Relaxed structures: Ia-3 Sc2O3(110) on F-43m AlP(110)

2 cells of Sc2O3(110) on 6 of AlP(110), with [001] along [1-1-1]; the film is strained by −3.8% and −3.8% in the plane and +3.6% along its normal. The learned potential PET-MAD placed the film on the substrate, for up to three pairs of terminations. DFT then relaxed up to 6 Å on each side of the interface, with the rest of the substrate held and the rest of the film rigid, and the same atoms of each slab alone.

The interface (60 Al, 144 O, 60 P and 96 Sc atoms), relaxed in r2SCAN+rVV10:
360
Lattice="7.7267 5.4636 0 -7.7267 10.9272 0 0 0 53.76" pbc="T T F"
P -0.005 1.223 6.9
P -3.868 6.686 6.9
P -0.005 6.686 6.9
P 3.858 6.686 6.9
P -3.868 12.15 6.9
P -0.005 12.15 6.9
Al 1.927 2.326 7.508
Al -1.936 7.79 7.508
Al 1.927 7.79 7.508
Al 5.791 7.79 7.508
Al -1.936 13.253 7.508
Al 1.927 13.253 7.508
Al -0.001 0.003 8.922
Al -3.864 5.466 8.922
Al -0.001 5.466 8.922
Al 3.862 5.466 8.922
Al -3.864 10.93 8.922
Al -0.001 10.93 8.922
P -1.934 4.099 9.017
P 1.93 4.099 9.017
P 5.793 4.099 9.017
P -5.797 9.562 9.017
P -1.934 9.562 9.017
P 1.93 9.562 9.017
P 0 1.342 10.915
P -3.863 6.806 10.915
P 0 6.806 10.915
P 3.863 6.806 10.915
P -3.863 12.269 10.915
P 0 12.269 10.915
Al 1.933 2.717 10.954
Al -1.93 8.181 10.954
Al 1.933 8.181 10.954
Al 5.796 8.181 10.954
Al -1.93 13.644 10.954
Al 1.933 13.644 10.954
Al 0 0 12.862
P -1.932 4.098 12.862
P 1.932 4.098 12.862
P 5.795 4.098 12.862
Al -3.863 5.464 12.862
Al 0 5.464 12.862
Al 3.863 5.464 12.862
P -5.795 9.561 12.862
P -1.932 9.561 12.862
P 1.932 9.561 12.862
Al -3.863 10.927 12.862
Al 0 10.927 12.862
P 0 1.366 14.794
Al -1.932 2.732 14.794
Al 1.932 2.732 14.794
P -3.863 6.83 14.794
P 0 6.83 14.794
P 3.863 6.83 14.794
Al -5.795 8.195 14.794
Al -1.932 8.195 14.794
Al 1.932 8.195 14.794
P -3.863 12.293 14.794
P 0 12.293 14.794
Al -1.932 13.659 14.794
Al 0 0 16.725
P -1.932 4.098 16.725
P 1.932 4.098 16.725
P 5.795 4.098 16.725
Al -3.863 5.464 16.725
Al 0 5.464 16.725
Al 3.863 5.464 16.725
P -5.795 9.561 16.725
P -1.932 9.561 16.725
P 1.932 9.561 16.725
Al -3.863 10.927 16.725
Al 0 10.927 16.725
P 0 1.366 18.657
Al -1.932 2.732 18.657
Al 1.932 2.732 18.657
P -3.863 6.83 18.657
P 0 6.83 18.657
P 3.863 6.83 18.657
Al -5.795 8.195 18.657
Al -1.932 8.195 18.657
Al 1.932 8.195 18.657
P -3.863 12.293 18.657
P 0 12.293 18.657
Al -1.932 13.659 18.657
Al 3.896 5.415 20.531
Al 7.702 5.456 20.546
P 1.924 9.586 20.547
P -1.933 4.124 20.553
P 1.941 4.071 20.583
Al -3.872 5.483 20.603
Al 0.002 5.463 20.601
P -5.81 9.568 20.606
P -1.937 9.574 20.584
Al -3.862 10.937 20.642
P -1.913 14.942 20.646
Al -0.003 10.954 20.659
P 3.917 6.907 22.369
Al 1.885 8.138 22.399
P -0.04 1.433 22.459
Al 1.98 2.689 22.521
P -0.047 6.824 22.522
Al -1.944 8.204 22.513
Al 1.927 13.653 22.542
Al -1.954 2.89 22.556
P -3.89 6.839 22.558
Al -1.917 13.547 22.625
P -3.862 12.215 22.679
P 0.051 12.224 22.73
Al 3.898 5.15 23.817
Al -0.068 15.937 23.756
P 1.927 4.139 24.308
P 1.999 9.187 24.412
P -1.913 9.493 24.449
Al 3.636 10.87 24.439
P -1.97 4.176 24.499
Al 0.018 5.471 24.488
P -5.823 9.522 24.549
Al 0.185 10.583 24.59
P -1.972 14.915 24.594
Al -3.862 10.825 24.679
O -4.413 6.24 26.016
O 0.502 6.227 26.073
O -3.731 11.3 26.421
Sc 0.372 8.206 26.483
O 0.335 10.46 26.471
O 0.295 1.964 26.729
Sc 5.991 7.847 26.803
O 4.029 8.539 26.826
Sc -7.555 10.861 26.782
Sc 2.142 13.313 26.834
O 2.848 3.282 26.939
Sc 2.095 5.04 26.898
Sc -1.773 10.441 26.929
O 6.014 5.774 27.082
Sc -3.193 5.002 27.172
O -1.398 12.33 27.236
Sc -3.168 13.301 27.159
O 0.517 14.392 27.163
O -1.346 4.238 27.344
O -1.321 8.466 27.382
O 3.233 5.985 28.247
O -4.415 8.698 28.171
Sc 1.521 2.37 28.268
O 1.28 8.355 28.299
Sc 1.389 10.461 28.378
O -6.422 11.18 28.438
O 1.21 4.416 28.625
O -2.385 6.243 28.635
Sc 3.377 8.006 28.598
Sc -4.421 10.721 28.611
O 1.419 12.425 28.596
Sc -0.491 13.424 28.614
O -2.259 14.437 28.613
Sc -0.626 5.281 28.78
Sc 5.17 5.489 28.894
Sc -2.52 8.209 28.948
O 3.306 10.116 28.884
O -2.429 10.312 28.927
O -4.228 12.695 28.915
O 5.346 7.565 28.968
Sc -5.491 8.168 30.145
Sc 2.238 5.458 30.16
O 0.691 2.157 30.273
O -1.517 4.34 30.326
O 0.648 10.309 30.25
O -1.46 12.51 30.315
O 0.342 14.405 30.322
Sc -3.232 5.46 30.445
O 0.304 6.25 30.375
Sc 0.74 8.204 30.439
Sc -6.983 10.953 30.433
Sc -3.161 13.627 30.42
O -5.005 10.156 30.53
O 4.035 4.682 30.575
O 6.467 5.712 30.572
O -3.692 7.435 30.614
O 2.681 7.444 30.568
O -1.268 8.465 30.594
Sc -1.365 2.336 30.705
Sc -1.413 10.559 30.725
O 3.333 10.112 31.897
O -4.393 12.843 31.897
O 1.667 4.609 31.988
Sc -0.382 5.116 31.959
O 1.667 12.805 31.988
Sc -0.382 13.311 31.959
Sc 1.391 2.531 32.226
Sc 5.254 5.262 32.228
O 4.949 7.283 32.161
Sc -2.473 7.994 32.228
O -2.777 10.014 32.161
Sc 1.391 10.726 32.226
O -2.165 5.975 32.296
O -2.165 14.17 32.296
Sc 3.166 8.144 32.496
O 1.116 8.647 32.466
Sc -4.56 10.876 32.496
O -6.611 11.379 32.466
O -0.55 3.147 32.556
O -0.55 11.342 32.556
Sc -3.563 5.442 33.754
Sc -3.563 13.637 33.754
O 4.07 4.795 33.908
O 0.092 5.816 33.895
O 6.462 5.845 33.872
O -3.657 7.527 33.908
O -1.265 8.576 33.872
O 0.092 14.011 33.895
Sc 2.052 5.048 34.029
Sc 5.975 7.819 34.029
Sc -1.751 10.551 34.029
Sc 2.052 13.243 34.029
O 2.121 2.945 34.163
O 2.489 7.035 34.15
O 4.274 8.938 34.185
O -5.238 9.767 34.15
O 2.121 11.14 34.163
O -3.453 11.669 34.185
Sc 0.555 7.819 34.302
Sc -7.172 10.55 34.302
O -0.608 3.226 35.501
O -0.607 11.421 35.501
Sc 5.342 5.065 35.562
O -2.59 5.699 35.591
Sc -2.385 7.797 35.562
O -2.59 13.895 35.591
Sc -0.54 5.265 35.831
Sc 3.325 7.996 35.832
O 1.521 8.955 35.764
Sc -4.402 10.728 35.832
O -6.205 11.687 35.764
Sc -0.54 13.46 35.831
O 5.125 7.034 35.9
O -2.601 9.766 35.9
Sc 1.303 2.73 36.1
O 1.511 4.828 36.07
Sc 1.303 10.925 36.1
O 1.511 13.023 36.07
O -0.473 7.3 36.162
O -0.473 15.496 36.162
Sc -1.633 2.707 37.359
Sc -1.633 10.902 37.359
O 4.524 4.85 37.498
O 2.372 7.052 37.476
O -3.203 7.582 37.498
O 4.157 8.955 37.513
O -5.355 9.784 37.476
O -3.569 11.687 37.513
Sc -3.133 5.478 37.633
Sc 0.674 8.171 37.633
Sc -7.053 10.902 37.633
Sc -3.133 13.674 37.633
O 0.186 1.95 37.79
O 2.577 3 37.754
O -1.171 4.71 37.767
O 0.186 10.146 37.79
O 2.577 11.195 37.754
O -1.171 12.905 37.767
Sc 2.481 5.084 37.905
Sc -5.246 7.815 37.905
O -0.53 7.38 39.105
O -0.53 15.575 39.105
O 5.531 7.341 39.196
Sc 3.482 7.848 39.166
O -2.196 10.073 39.196
Sc -4.245 10.579 39.166
Sc 1.39 2.53 39.436
O 1.086 4.551 39.369
Sc 5.254 5.262 39.434
Sc -2.473 7.994 39.434
Sc 1.391 10.726 39.436
O 1.086 12.746 39.369
O 1.698 8.706 39.504
O -6.029 11.438 39.504
Sc -0.697 5.412 39.704
O -2.748 5.915 39.674
Sc -0.697 13.607 39.704
O -2.748 14.11 39.674
O 3.313 5.879 39.764
O -4.413 8.611 39.764
Sc 0.301 8.173 40.962
Sc -7.426 10.905 40.962
O 0.207 2.063 41.116
O 2.599 3.113 41.08
O 3.955 8.548 41.103
O 0.207 10.258 41.116
O -3.771 11.279 41.103
O 2.599 11.308 41.08
Sc 2.112 5.088 41.237
Sc 5.916 7.78 41.237
Sc -1.811 10.511 41.237
Sc 2.112 13.283 41.237
O -1.374 4.303 41.358
O 5.985 5.677 41.371
O 0.411 6.206 41.393
O -1.742 8.409 41.371
O -1.374 12.499 41.358
O 0.411 14.401 41.393
Sc -3.309 5.087 41.51
Sc -3.309 13.282 41.51
O 3.262 5.952 42.687
O -4.464 8.683 42.687
Sc 1.475 2.324 42.755
O 1.271 8.429 42.787
Sc 1.475 10.519 42.755
O -6.456 11.161 42.787
Sc -0.549 5.261 43.011
O -2.342 6.222 42.965
Sc 3.33 7.996 43.001
Sc -4.396 10.728 43.001
Sc -0.549 13.456 43.011
O -2.342 14.418 42.965
O 1.256 4.293 43.083
O 1.256 12.488 43.083
Sc 5.164 5.476 43.258
O 5.367 7.571 43.285
Sc -2.562 8.207 43.258
O -2.359 10.302 43.285
O 3.397 10.033 43.372
O -4.33 12.765 43.372
Sc 2.189 5.412 44.547
Sc -5.537 8.144 44.547
O 0.287 6.237 44.645
O 0.287 14.433 44.645
O 0.626 2.115 44.674
O -1.497 4.307 44.699
O 0.626 10.31 44.674
O -1.497 12.502 44.699
Sc 0.708 8.206 44.841
Sc -7.019 10.938 44.841
O 4.042 4.657 44.946
Sc -3.181 5.414 44.873
O -3.685 7.389 44.946
O 2.704 7.435 44.911
O -5.022 10.167 44.911
Sc -3.18 13.609 44.873
O 6.406 5.757 44.961
O -1.321 8.489 44.961
Sc -1.435 2.361 45.271
Sc -1.435 10.556 45.271
O 1.662 4.6 46.327
Sc -0.375 5.053 46.286
O 3.373 10.107 46.31
O -4.354 12.839 46.31
O 1.662 12.795 46.327
Sc -0.374 13.248 46.286
Sc 5.191 5.226 46.443
Sc -2.535 7.957 46.443
Sc 1.374 2.561 46.491
Sc 1.374 10.756 46.491
O 4.847 7.172 46.742
Sc 3.139 8.22 46.677
O -2.88 9.904 46.742
Sc -4.588 10.952 46.677
O -1.941 6.15 46.752
O 1.184 8.639 46.811
O -6.542 11.371 46.811
O -1.941 14.346 46.752
O -0.49 3.153 46.894
O -0.49 11.348 46.894

The strained slab of Ia-3 Sc2O3(110) alone (144 O and 96 Sc atoms), relaxed in r2SCAN+rVV10:
240
Lattice="7.7267 5.4636 0 -7.7267 10.9272 0 0 0 33.6" pbc="T T F"
O 2.764 3.229 6.679
O 2.764 11.424 6.679
O 0.202 1.944 6.758
O 0.526 6.181 6.849
Sc 0.137 8.137 6.804
O 3.952 8.444 6.778
O 0.202 10.139 6.757
Sc -7.59 10.869 6.805
O -3.774 11.175 6.778
O 0.526 14.376 6.848
Sc 2.118 5.032 7.03
Sc 5.894 7.767 7.004
Sc -1.833 10.499 7.004
Sc 2.118 13.228 7.03
O -1.449 4.237 7.11
O 5.963 5.656 7.06
O -1.764 8.388 7.06
O -1.449 12.432 7.11
Sc -3.345 4.96 7.226
Sc -3.344 13.156 7.226
Sc 1.462 2.307 8.293
O 3.251 5.93 8.347
O -4.476 8.662 8.347
Sc 1.462 10.502 8.293
O 1.235 8.376 8.462
O -6.492 11.108 8.463
Sc -0.567 5.261 8.559
O -2.359 6.2 8.627
Sc -0.567 13.457 8.559
O -2.359 14.395 8.627
O 1.258 4.284 8.695
Sc 3.303 7.962 8.65
Sc -4.424 10.693 8.65
O 1.257 12.479 8.695
Sc 5.159 5.423 8.963
O 5.341 7.535 8.955
Sc -2.568 8.155 8.963
O 3.377 9.989 8.98
O -2.386 10.266 8.955
O -4.35 12.721 8.98
Sc 2.209 5.425 10.213
Sc -5.518 8.157 10.213
O 0.67 2.116 10.297
O -1.471 4.303 10.29
O 0.29 6.21 10.329
O 0.67 10.311 10.297
O -1.471 12.499 10.29
O 0.29 14.405 10.329
Sc -3.175 5.412 10.462
Sc 0.727 8.192 10.482
Sc -7 10.924 10.482
Sc -3.175 13.607 10.462
O 4.034 4.659 10.627
O 6.445 5.705 10.591
O -3.693 7.391 10.627
O 2.687 7.403 10.609
O -1.281 8.437 10.591
O -5.04 10.134 10.609
Sc -1.366 2.345 10.739
Sc -1.366 10.54 10.738
O 3.332 10.096 11.919
O -4.395 12.828 11.919
O 1.666 4.593 12.009
Sc -0.383 5.1 11.98
O 1.666 12.789 12.009
Sc -0.383 13.295 11.98
Sc 1.389 2.515 12.248
Sc 5.252 5.246 12.249
O 4.948 7.267 12.182
Sc -2.474 7.978 12.249
O -2.779 9.999 12.182
Sc 1.389 10.71 12.248
O -2.167 5.959 12.318
O -2.167 14.154 12.318
Sc 3.165 8.128 12.518
O 1.114 8.631 12.488
Sc -4.562 10.86 12.518
O -6.613 11.363 12.488
O -0.551 3.131 12.578
O -0.552 11.327 12.578
Sc -3.564 5.426 13.776
Sc -3.564 13.621 13.776
O 4.069 4.779 13.929
O 0.09 5.8 13.916
O 6.46 5.829 13.894
O -3.658 7.511 13.929
O -1.266 8.561 13.894
O 0.09 13.995 13.916
Sc 2.051 5.032 14.051
Sc 5.974 7.803 14.05
Sc -1.753 10.535 14.05
Sc 2.051 13.227 14.051
O 2.12 2.929 14.185
O 2.487 7.019 14.172
O 4.272 8.922 14.207
O -5.239 9.751 14.172
O 2.12 11.124 14.185
O -3.454 11.653 14.207
Sc 0.553 7.803 14.324
Sc -7.174 10.534 14.324
O -0.609 3.21 15.522
O -0.609 11.406 15.522
Sc 5.34 5.05 15.584
O -2.592 5.683 15.613
Sc -2.387 7.781 15.584
O -2.592 13.879 15.613
O 1.52 8.939 15.786
O -6.207 11.671 15.786
Sc -0.542 5.249 15.853
O 5.124 7.018 15.922
Sc 3.323 7.981 15.854
O -2.603 9.75 15.922
Sc -4.403 10.712 15.854
Sc -0.542 13.444 15.853
Sc 1.301 2.714 16.122
O 1.509 4.812 16.092
Sc 1.301 10.909 16.122
O 1.509 13.007 16.092
O -0.475 7.285 16.184
O -0.475 15.48 16.184
Sc -1.635 2.691 17.381
Sc -1.635 10.887 17.381
O 4.522 4.834 17.52
O 2.37 7.036 17.498
O -3.204 7.566 17.52
O 4.156 8.94 17.535
O -5.357 9.768 17.498
O -3.571 11.671 17.535
Sc -3.134 5.462 17.655
Sc 0.672 8.155 17.654
Sc -7.054 10.887 17.654
Sc -3.134 13.658 17.655
O 0.184 1.935 17.812
O 2.575 2.984 17.776
O -1.173 4.694 17.789
O 0.184 10.13 17.812
O 2.575 11.18 17.776
O -1.173 12.889 17.789
Sc 2.479 5.068 17.927
Sc -5.248 7.8 17.927
O -0.531 7.364 19.127
O -0.531 15.559 19.127
O 5.529 7.325 19.217
Sc 3.48 7.832 19.188
O -2.198 10.057 19.217
Sc -4.246 10.563 19.188
O 1.085 4.535 19.39
O 1.084 12.73 19.39
Sc 1.389 2.514 19.457
Sc 5.252 5.247 19.456
Sc -2.474 7.978 19.456
O 1.697 8.691 19.526
Sc 1.389 10.71 19.457
O -6.03 11.422 19.526
Sc -0.699 5.396 19.726
O -2.749 5.899 19.695
Sc -0.699 13.592 19.726
O -2.749 14.095 19.695
O 3.312 5.863 19.786
O -4.415 8.595 19.786
Sc 0.299 8.158 20.984
Sc -7.428 10.889 20.984
O 0.205 2.047 21.137
O 2.597 3.097 21.102
O 3.954 8.532 21.124
O 0.205 10.243 21.137
O -3.773 11.264 21.124
O 2.597 11.293 21.102
Sc 2.11 5.072 21.258
Sc 5.914 7.764 21.259
Sc -1.813 10.496 21.259
Sc 2.11 13.267 21.258
O -1.376 4.288 21.38
O 5.983 5.661 21.393
O 0.409 6.19 21.415
O -1.744 8.393 21.393
O -1.376 12.483 21.38
O 0.409 14.385 21.415
Sc -3.31 5.071 21.532
Sc -3.31 13.266 21.532
O 3.261 5.936 22.709
O -4.466 8.668 22.709
Sc 1.473 2.308 22.777
O 1.269 8.413 22.809
Sc 1.473 10.503 22.777
O -6.457 11.145 22.809
Sc -0.55 5.245 23.032
O -2.343 6.207 22.987
Sc 3.329 7.98 23.023
Sc -4.398 10.712 23.023
Sc -0.55 13.441 23.032
O -2.343 14.402 22.987
O 1.254 4.277 23.105
O 1.254 12.472 23.105
Sc 5.163 5.46 23.28
O 5.366 7.555 23.307
Sc -2.564 8.191 23.28
O -2.361 10.287 23.307
O 3.395 10.017 23.394
O -4.331 12.749 23.394
Sc 2.188 5.396 24.569
Sc -5.539 8.128 24.569
O 0.625 2.099 24.696
O -1.499 4.291 24.721
O 0.285 6.221 24.667
O 0.625 10.294 24.696
O -1.499 12.487 24.721
O 0.285 14.417 24.667
Sc -3.182 5.398 24.895
O 2.703 7.419 24.933
Sc 0.706 8.19 24.863
O -5.024 10.151 24.933
Sc -7.021 10.922 24.863
Sc -3.182 13.594 24.895
O 4.04 4.642 24.968
O 6.404 5.742 24.983
O -3.687 7.373 24.968
O -1.323 8.473 24.983
Sc -1.437 2.345 25.293
Sc -1.437 10.54 25.293
O 1.661 4.584 26.349
Sc -0.376 5.037 26.308
O 3.372 10.091 26.332
O -4.355 12.823 26.332
O 1.661 12.78 26.349
Sc -0.376 13.233 26.308
Sc 1.372 2.545 26.512
Sc 5.19 5.21 26.465
Sc -2.537 7.941 26.465
Sc 1.372 10.741 26.512
Sc 3.138 8.205 26.699
Sc -4.589 10.936 26.699
O -1.943 6.134 26.774
O 4.845 7.156 26.764
O 1.183 8.623 26.833
O -2.882 9.888 26.764
O -6.544 11.355 26.833
O -1.943 14.33 26.774
O -0.491 3.137 26.916
O -0.491 11.332 26.916

The interface (60 Al, 144 O, 60 P and 96 Sc atoms), relaxed in r2SCAN+rVV10:
360
Lattice="7.7267 5.4636 0 -7.7267 10.9272 0 0 0 53.76" pbc="T T F"
P -0.005 1.223 6.984
P -3.868 6.686 6.984
P -0.005 6.686 6.984
P 3.858 6.686 6.984
P -3.868 12.15 6.984
P -0.005 12.15 6.984
Al 1.927 2.326 7.592
Al -1.936 7.79 7.592
Al 1.927 7.79 7.592
Al 5.791 7.79 7.592
Al -1.936 13.253 7.592
Al 1.927 13.253 7.592
Al -0.001 0.003 9.007
Al -3.864 5.466 9.007
Al -0.001 5.466 9.007
Al 3.862 5.466 9.007
Al -3.864 10.93 9.007
Al -0.001 10.93 9.007
P -1.934 4.099 9.101
P 1.93 4.099 9.101
P 5.793 4.099 9.101
P -5.797 9.562 9.101
P -1.934 9.562 9.101
P 1.93 9.562 9.101
P 0 1.342 11
Al 1.933 2.717 11.039
P -3.863 6.806 11
P 0 6.806 11
P 3.863 6.806 11
Al -1.93 8.181 11.039
Al 1.933 8.181 11.039
Al 5.796 8.181 11.039
P -3.863 12.269 11
P 0 12.269 11
Al -1.93 13.644 11.039
Al 1.933 13.644 11.039
Al 0 0 12.947
P -1.932 4.098 12.947
P 1.932 4.098 12.947
P 5.795 4.098 12.947
Al -3.863 5.464 12.947
Al 0 5.464 12.947
Al 3.863 5.464 12.947
P -5.795 9.561 12.947
P -1.932 9.561 12.947
P 1.932 9.561 12.947
Al -3.863 10.927 12.947
Al 0 10.927 12.947
P 0 1.366 14.878
Al -1.932 2.732 14.878
Al 1.932 2.732 14.878
P -3.863 6.83 14.878
P 0 6.83 14.878
P 3.863 6.83 14.878
Al -5.795 8.195 14.878
Al -1.932 8.195 14.878
Al 1.932 8.195 14.878
P -3.863 12.293 14.878
P 0 12.293 14.878
Al -1.932 13.659 14.878
Al 0 0 16.81
P -1.932 4.098 16.81
P 1.932 4.098 16.81
P 5.795 4.098 16.81
Al -3.863 5.464 16.81
Al 0 5.464 16.81
Al 3.863 5.464 16.81
P -5.795 9.561 16.81
P -1.932 9.561 16.81
P 1.932 9.561 16.81
Al -3.863 10.927 16.81
Al 0 10.927 16.81
P 0 1.366 18.742
Al -1.932 2.732 18.742
Al 1.932 2.732 18.742
P -3.863 6.83 18.742
P 0 6.83 18.742
P 3.863 6.83 18.742
Al -5.795 8.195 18.742
Al -1.932 8.195 18.742
Al 1.932 8.195 18.742
P -3.863 12.293 18.742
P 0 12.293 18.742
Al -1.932 13.659 18.742
P -1.886 9.6 20.618
Al 0.078 10.904 20.642
Al 3.833 10.913 20.642
P -1.955 4.096 20.704
P 1.931 4.103 20.657
P 5.771 4.091 20.673
Al -0.005 5.464 20.68
Al 7.681 5.462 20.662
P 1.966 9.476 20.712
P -5.812 9.609 20.705
Al -3.843 10.928 20.684
Al 3.867 5.488 20.757
P -3.853 7.021 22.41
Al 1.922 2.648 22.508
Al -1.866 8.257 22.534
P 0.038 12.257 22.53
P -0.099 1.415 22.571
P 0.05 6.855 22.638
P -3.84 12.289 22.635
Al -1.861 13.609 22.571
Al 5.671 8.238 22.686
Al 1.861 13.707 22.654
Al 2.048 8.186 22.75
P 3.896 6.687 22.863
Al -0.052 5.106 24.166
Al -3.913 5.733 24.276
P 1.903 3.9 24.454
Al 7.412 5.568 24.479
P -1.873 9.491 24.46
P 2.053 9.641 24.523
Al -3.745 10.849 24.524
P -5.891 9.845 24.604
Al 0.117 11.016 24.561
P -2.051 4.115 24.66
Al 3.952 5.025 24.737
P -1.823 14.663 24.655
O -4.103 6.609 25.848
O 7.127 6.247 26.128
O -5.819 9.351 26.247
O -3.664 11.41 26.272
O 3.906 4.677 26.581
O 1.934 6.734 26.645
Sc 1.652 12.675 26.611
Sc -3.956 13.412 26.561
Sc 3.523 10.22 26.767
Sc -1.752 10.417 26.846
Sc 5.827 7.658 26.885
Sc 1.736 4.779 26.965
O 4.039 8.362 27.044
O -0.236 9.257 27.046
O -0.192 5.306 27.117
Sc -0.078 15.372 27.125
Sc 0.154 7.368 27.204
O -0.062 13.429 27.32
O 2.004 2.702 27.352
O 1.932 10.985 27.57
Sc -4.758 10.011 28.161
Sc 3.001 7.26 28.334
O -2.849 9.368 28.32
O -0.893 2.978 28.427
O -3.151 13.413 28.421
O -3.145 5.264 28.493
O 5.022 6.552 28.547
Sc -3.241 7.322 28.643
O -6.596 10.825 28.557
O -1.034 11.224 28.589
Sc 0.811 1.899 28.691
Sc 4.49 4.618 28.651
O -5.153 8.114 28.658
Sc 0.647 10.039 28.719
O -1.251 7.104 28.836
O -1.231 15.265 28.82
Sc -1.113 5.015 28.88
O 2.546 5.284 28.85
O 1.22 8.053 28.881
Sc -1.109 13.177 28.975
Sc -2.162 10.378 30.134
O -4.227 10.883 30.1
O 1.907 2.656 30.162
Sc 5.627 7.666 30.179
O 3.592 8.176 30.21
O 1.904 10.86 30.206
O 0.283 5.483 30.375
Sc 3.836 10.232 30.436
Sc -3.888 12.966 30.428
O 0.3 13.708 30.402
Sc -0.013 15.713 30.445
O -0.294 1.331 30.495
Sc -0.024 7.507 30.463
O -0.376 9.527 30.544
O -3.597 6.912 30.626
O 4.135 4.095 30.686
O -1.933 4.17 30.742
Sc 2.072 4.638 30.738
Sc 2.073 12.831 30.681
O -1.984 12.347 30.798
Sc 1.071 1.87 31.962
Sc 1.071 10.066 31.962
O -1.224 6.929 32.079
O 5.144 6.961 32.1
O 1.166 7.979 32.115
O -2.582 9.693 32.1
O -6.561 10.71 32.115
O -1.224 15.125 32.079
Sc -0.735 4.956 32.235
Sc 3.184 7.728 32.236
Sc -4.543 10.46 32.236
Sc -0.735 13.151 32.235
O 0.964 3.837 32.392
O 2.751 5.742 32.356
O -4.976 8.473 32.356
O 3.114 9.834 32.369
O 0.964 12.033 32.392
O -4.613 12.565 32.369
Sc 4.683 4.957 32.508
Sc -3.043 7.688 32.508
O -1.882 4.085 33.708
O -1.882 12.28 33.708
O 0.102 1.616 33.798
Sc -0.104 7.711 33.769
O 0.102 9.811 33.798
Sc -0.104 15.906 33.769
O 3.716 3.819 33.971
Sc 1.913 4.78 34.038
O -4.011 6.551 33.971
Sc 5.776 7.512 34.036
Sc -1.95 10.244 34.036
Sc 1.913 12.975 34.038
O 0.111 5.743 34.106
O 0.111 13.938 34.106
O 3.724 7.946 34.276
Sc 3.934 10.046 34.306
O -4.002 10.677 34.276
Sc -3.793 12.778 34.306
O 5.711 5.477 34.367
O -2.016 8.209 34.367
Sc -0.857 4.603 35.564
Sc -0.857 12.799 35.564
O 1.078 3.82 35.718
O 2.865 5.725 35.682
O 0.714 7.924 35.705
O -4.862 8.457 35.682
O -7.013 10.656 35.705
O 1.078 12.015 35.718
Sc 0.643 1.833 35.839
Sc 4.564 4.608 35.839
Sc -3.163 7.339 35.839
Sc 0.643 10.028 35.839
O -1.316 2.599 35.974
O -2.675 5.363 35.995
O 2.663 9.778 35.96
O -1.316 10.794 35.974
O -5.064 12.509 35.96
O -2.675 13.558 35.995
Sc 2.756 7.693 36.112
Sc -4.97 10.424 36.112
O 5.766 5.396 37.311
O -1.961 8.128 37.311
Sc 1.756 4.928 37.372
O -0.29 5.434 37.401
Sc 1.756 13.124 37.372
O -0.29 13.629 37.401
Sc -0.016 7.512 37.641
O 4.15 8.225 37.574
Sc 3.848 10.245 37.642
O -3.576 10.957 37.574
Sc -3.879 12.977 37.642
Sc -0.016 15.707 37.641
O 3.54 4.068 37.71
O -4.186 6.8 37.71
O 0.256 1.395 37.88
Sc 5.935 7.363 37.91
O 0.256 9.591 37.88
Sc -1.792 10.095 37.91
O 1.925 6.896 37.972
O -5.801 9.628 37.972
Sc 4.935 4.602 39.169
Sc -2.792 7.334 39.169
O 1.281 4.229 39.309
O -2.698 5.247 39.323
O 2.639 9.661 39.287
O -5.088 12.393 39.287
O 1.281 12.424 39.309
O -2.698 13.442 39.323
Sc -0.679 4.996 39.444
Sc 3.128 7.688 39.443
Sc -4.598 10.419 39.443
Sc -0.679 13.192 39.444
O -1.113 3.01 39.564
O 4.828 6.569 39.6
O -0.75 7.102 39.577
O -2.899 9.301 39.6
O -1.113 11.205 39.564
O -0.75 15.297 39.577
Sc 0.82 2.225 39.716
Sc 0.82 10.42 39.716
O 1.981 6.816 40.916
O -5.745 9.548 40.916
O 3.965 4.348 41.006
O -3.762 7.08 41.006
Sc 3.76 10.443 40.977
Sc -3.967 13.175 40.977
O -0.147 1.088 41.179
Sc 1.913 4.78 41.244
Sc 5.776 7.512 41.246
O -0.147 9.283 41.179
Sc -1.951 10.243 41.246
Sc 1.913 12.975 41.244
O 3.975 8.475 41.314
O -3.752 11.207 41.314
O -0.139 5.214 41.484
Sc 0.07 7.315 41.514
O -0.139 13.409 41.484
Sc 0.07 15.51 41.514
O 1.847 2.745 41.575
O 1.847 10.94 41.575
Sc 2.993 7.32 42.749
Sc -4.734 10.052 42.749
O -0.989 2.998 42.866
O -3.122 5.191 42.882
O 4.947 6.541 42.898
O -2.78 9.273 42.898
O -0.989 11.193 42.866
O -3.122 13.386 42.882
Sc 0.706 1.856 43.027
Sc 4.51 4.565 43.005
Sc -3.216 7.297 43.005
Sc 0.706 10.051 43.027
O 2.535 5.326 43.196
O -1.2 7.047 43.167
O -5.192 8.058 43.196
O 1.183 8.076 43.198
O -6.544 10.808 43.198
O -1.2 15.242 43.167
Sc -1.1 4.974 43.273
Sc -1.1 13.169 43.273
O 1.932 2.675 44.508
Sc 5.642 7.652 44.527
O 3.594 8.187 44.533
Sc -2.084 10.383 44.527
O -4.133 10.918 44.533
O 1.932 10.87 44.508
O 0.293 5.492 44.794
Sc 3.871 10.256 44.836
Sc -3.855 12.988 44.836
O 0.293 13.687 44.794
O -0.306 1.348 44.865
Sc -0.014 7.539 44.929
O -0.306 9.543 44.865
Sc -0.014 15.734 44.929
O 4.171 4.151 45.029
O -3.555 6.883 45.029
O -1.926 4.157 45.141
O -1.926 12.352 45.141
Sc 2.088 4.645 45.204
Sc 2.088 12.84 45.204
Sc 1.193 1.866 46.262
Sc 1.193 10.061 46.262
O 5.161 6.99 46.432
O 1.234 8.033 46.39
O -2.566 9.722 46.432
O -6.492 10.765 46.39
Sc -0.707 4.93 46.463
Sc 3.184 7.743 46.475
Sc -4.543 10.475 46.475
Sc -0.707 13.126 46.463
O -1.246 6.818 46.644
O -1.246 15.013 46.644
Sc 4.768 5.11 46.679
O 2.856 5.711 46.735
Sc -2.959 7.842 46.679
O -4.87 8.443 46.735
O 3.197 9.806 46.704
O -4.53 12.538 46.704
O 0.783 3.725 46.809
O 0.783 11.921 46.809
